Relaxed structures from a DFT study of these cases:
- tetrakis(dimethylamido)hafnium adsorbed on a full inhibitor layer of trichloro(propyl)silane (bound by Si(nPr)Cl3 + H* → SiC3H7Cl2* + HCl; 2.5 per nm²) on amorphous HfO2 with 6.7 OH per nm²
- the reaction Hf(NMe2)4 → HfC8H24N4(H)* (in which the surface's O-H bond parts, with what it took from the surface in brackets; Hf(NMe2)4 = tetrakis(dimethylamido)hafnium) at a full inhibitor layer of trichloro(propyl)silane (bound by Si(nPr)Cl3 + H* → SiC3H7Cl2* + HCl; 2.5 per nm²) on amorphous HfO2 with 6.7 OH per nm²
- the reaction O-H* + Hf(NMe2)4 → O-Hf(NMe2)3* + HNMe2 (Hf(NMe2)4 = tetrakis(dimethylamido)hafnium) at a full inhibitor layer of trichloro(propyl)silane (bound by Si(nPr)Cl3 + H* → SiC3H7Cl2* + HCl; 2.5 per nm²) on amorphous HfO2 with 6.7 OH per nm²
- the reaction O-[C3H7Cl2Si]* + Hf(NMe2)4 → O-Hf(NMe2)3* + [C3H7Cl2Si]NMe2* (Hf(NMe2)4 = tetrakis(dimethylamido)hafnium) at a full inhibitor layer of trichloro(propyl)silane (bound by Si(nPr)Cl3 + H* → SiC3H7Cl2* + HCl; 2.5 per nm²) on amorphous HfO2 with 6.7 OH per nm²
- tetrakis(dimethylamido)hafnium adsorbed on a full inhibitor layer of trichloro(propyl)silane (bound by Si(nPr)Cl3 + H* → SiC3H7Cl2* + HCl; 2.5 per nm²), less one molecule per cell, on amorphous HfO2 with 6.7 OH per nm²
- the reaction Hf(NMe2)4 → HfC8H24N4(H)* (in which the surface's O-H bond parts, with what it took from the surface in brackets; Hf(NMe2)4 = tetrakis(dimethylamido)hafnium) at a full inhibitor layer of trichloro(propyl)silane (bound by Si(nPr)Cl3 + H* → SiC3H7Cl2* + HCl; 2.5 per nm²), less one molecule per cell, on amorphous HfO2 with 6.7 OH per nm²
- the reaction O-[C3H7Cl2Si]* + Hf(NMe2)4 → O-Hf(NMe2)3* + [C3H7Cl2Si]NMe2* (Hf(NMe2)4 = tetrakis(dimethylamido)hafnium) at a full inhibitor layer of trichloro(propyl)silane (bound by Si(nPr)Cl3 + H* → SiC3H7Cl2* + HCl; 2.5 per nm²), less one molecule per cell, on amorphous HfO2 with 6.7 OH per nm²
- the reaction O-H* + Hf(NMe2)4 → O-Hf(NMe2)3* + HNMe2 (Hf(NMe2)4 = tetrakis(dimethylamido)hafnium) at a full inhibitor layer of trichloro(propyl)silane (bound by Si(nPr)Cl3 + H* → SiC3H7Cl2* + HCl; 2.5 per nm²), less one molecule per cell, on amorphous HfO2 with 6.7 OH per nm²

They can include metastable forms and reference structures, such as a clean host or a free molecule. Learned potentials proposed many of the starting structures, and made any amorphous part.

A slab (C14Cl4H50Hf29N4O63Si2), relaxed in r2SCAN+rVV10 with the first 49 atoms held:
166
Lattice="11.0452 0 0 -0.3012 10.8186 0 0 0 32.5" pbc="T T F"
H 3.936 6.808 6
O 4.147 7.473 6.655
H 0.503 1.544 7.021
H 2.618 3.776 7.005
O 1.034 0.885 7.479
O 1.971 3.436 7.627
H 6.892 8.544 7.691
O 1.544 9.102 7.869
O 9.528 8.735 8.066
Hf 3.057 7.979 8.209
H 4.377 10.627 8.22
O 2.018 6.307 8.3
O 4.565 9.685 8.312
O 6.901 8.257 8.61
Hf -0.088 9.996 8.559
O 10.165 4.413 8.75
Hf 2.333 1.742 8.914
O 4.261 1.958 8.916
Hf 1.026 4.792 8.981
H 6.879 6.044 8.958
O 9.872 0.572 9.287
O 6.962 5.309 9.578
O 7.571 2.533 9.751
Hf 8.725 8.243 9.782
O 1.72 0.124 9.932
Hf 5.617 9.168 10.042
O 1.548 3.061 10.13
Hf 8.717 4.309 10.109
O 3.958 7.954 10.117
Hf 5.618 2.347 10.356
O 9.403 6.454 10.389
O 10.53 9.066 10.431
O 5.564 0.263 10.567
Hf 8.797 1.012 10.78
O 7.66 9.826 10.836
O 0.983 5.385 10.872
O 5.046 4.194 10.951
O 6.887 7.56 10.973
O 9.74 2.813 11.216
Hf 6.206 5.764 11.69
O 1.466 8.172 11.661
Hf 0.733 10.249 11.7
Hf -0.152 6.857 11.828
Hf 0.517 3.438 11.92
O 7.726 4.499 11.956
O 4.279 2.079 12.061
O 6.846 1.814 12.203
Hf 3.387 7.977 12.179
O 5.192 9.052 12.168
O 9.964 0.179 12.265
O 0.997 1.493 12.35
O 4.188 6.131 12.35
Hf 5.157 0.304 12.645
O 10.295 5.044 12.615
O 2.78 10.192 12.568
Hf 7.388 8.709 12.74
Hf 4.045 3.948 12.829
O 9.412 8.11 12.788
O 2.068 4.029 13.142
O 6.772 6.901 13.472
O 6.696 10.47 13.491
Hf 7.488 3.16 13.589
O 5.815 4.332 13.619
O 0.444 9.909 13.722
O 0.38 6.884 13.932
Hf 10.782 1.07 13.994
O -0.045 3.152 14.219
O 3.007 8.104 14.233
O 8.858 1.75 14.293
O 4.454 0.054 14.564
Hf 10.238 5.156 14.605
O 3.865 2.757 14.724
Hf 10.148 8.61 14.744
Hf 2.238 10.085 14.737
O 8.294 4.706 14.832
O 7.956 8.789 14.831
O 6.523 1.898 15.011
H 5.787 4.935 14.956
O 1.575 1.216 15.068
Hf 1.894 3.344 15.09
O 3.235 5.211 15.141
Hf 7.887 0.159 15.153
Hf 7.441 6.735 15.376
Hf 1.924 6.806 15.367
O 9.625 10.534 15.397
O 9.476 6.86 15.622
O 0.785 5.021 15.822
Hf 4.827 1.493 15.939
O 5.883 5.409 15.871
O 1.025 8.66 15.858
O 6.474 0.026 16.688
O 3.356 0.084 16.839
Hf 4.234 4.93 16.942
O 6.609 7.781 16.886
H 6.021 9.934 16.997
H 0.309 1.438 17.061
O 2.766 3.369 17.077
H 6.295 3.288 17.222
O 2.947 6.649 17.177
O 5.352 3.089 17.269
H 6.099 7.323 17.565
H 0.196 9.925 17.812
H 2.416 3.072 17.923
H 2.99 7.254 17.928
H 9.264 0.247 17.954
H 9.172 2.022 18.03
C 0.148 1.219 18.119
Si 2.411 10.738 18.302
C 9.699 1.141 18.41
C 0.568 10.728 18.456
Cl 8.449 5.059 18.567
H 0.573 2.049 18.693
O 4.812 5.55 18.734
Cl -0.205 7.359 18.658
H 7.792 8.379 18.702
H 1.912 5.166 19.128
Cl 3.213 9.053 19.226
H 6.364 2.824 19.424
H 9.508 1.082 19.484
Cl 3.414 1.451 19.523
H 0.35 10.428 19.489
H 1.3 3.608 19.738
Si 9.191 6.646 19.675
C 7.936 7.998 19.718
H 7.044 10.634 19.735
C 1.652 4.612 20.033
H 6.973 7.557 20.014
H 9.236 9.598 20.361
C 6.527 2.634 20.486
H 0.787 5.12 20.477
Hf 4.679 5.138 20.635
H 6.08 1.659 20.716
H 7.612 2.54 20.654
C 8.294 9.136 20.677
C 7.199 10.189 20.721
N 2.767 4.528 20.948
H 6.246 9.748 21.03
H 8.525 4.338 21.244
N 9.691 6.08 21.196
N 5.942 3.68 21.295
H 7.744 0.173 21.419
H -0.134 7.775 21.488
H 8.465 8.741 21.683
C 9.302 4.832 21.823
H 2.103 2.764 21.916
H 10.16 4.152 21.923
N 4.916 6.696 21.949
H 2.92 7.342 21.875
C 10.594 6.875 22.015
C 2.418 3.794 22.146
H 4.086 8.626 22.231
H 0.452 6.305 22.268
H 6.961 6.333 22.295
C 3.85 7.565 22.404
H 6.463 8.013 22.55
C 6.073 3.385 22.707
H 1.592 4.276 22.691
C 6.147 6.965 22.662
H 3.269 3.732 22.831
H 8.903 5.02 22.827
H 5.571 2.442 22.975
H 7.129 3.282 23.001
H 10.11 7.176 22.952
H 5.641 4.185 23.318
H 3.662 7.444 23.484
H 6.039 6.78 23.744
